Monoclinic V9W2 from first principles

V9W2 was modelled from V9Mo2 (C2/m; itself a constructed crystal) by replacing Mo by W.

Structure relaxed by r2SCAN in the program VASP. Relaxed separately: the machine-learned potential PET-OMat-S.

Computing times, on virtual CPUs of a shared Intel Xeon server
Method | k-points | One run
r2SCAN (VASP) | 8×8×5 | 2.8 min on 12 CPUs
PET-OMat-S | n/a | under 1 s on 1 CPU
One run is the wall time to compute the 11-atom cell from scratch, at fixed geometry with those k-points, plus any analysis of its bands, orbitals and charges, which differs between methods.

The density of states is a broadened average over interpolated bands, and can be 20% or more from the value at the Fermi level itself.

The crystal is monoclinic, C2/m (No. 12), with a = 12.472 Å, b = 4.286 Å, c = 6.552 Å, β = 120.1°. Its sites are V 2a (0, 0, 0), 4i (0.0882, 0, 0.453), 4i (0.8197, 0, 0.089), 4i (0.6345, 0, 0.179), 4i (0.4540, 0, 0.269); W 4i (0.2735, 0, 0.361).

At 0 K, PET-OMat-S finds no imaginary vibration at the zone centre.

Property | r2SCAN | PET-OMat-S
Formation energy (eV/atom) | −0.032 | −0.026
Volume per atom (Å³) | 13.77 | 13.93
Bulk modulus (GPa) | n/a | 186
Density of states within 0.4 eV of E_F (states/eV per atom) | 1.34 | n/a

It has no band gap in r2SCAN, and the states at the Fermi level are mainly V d.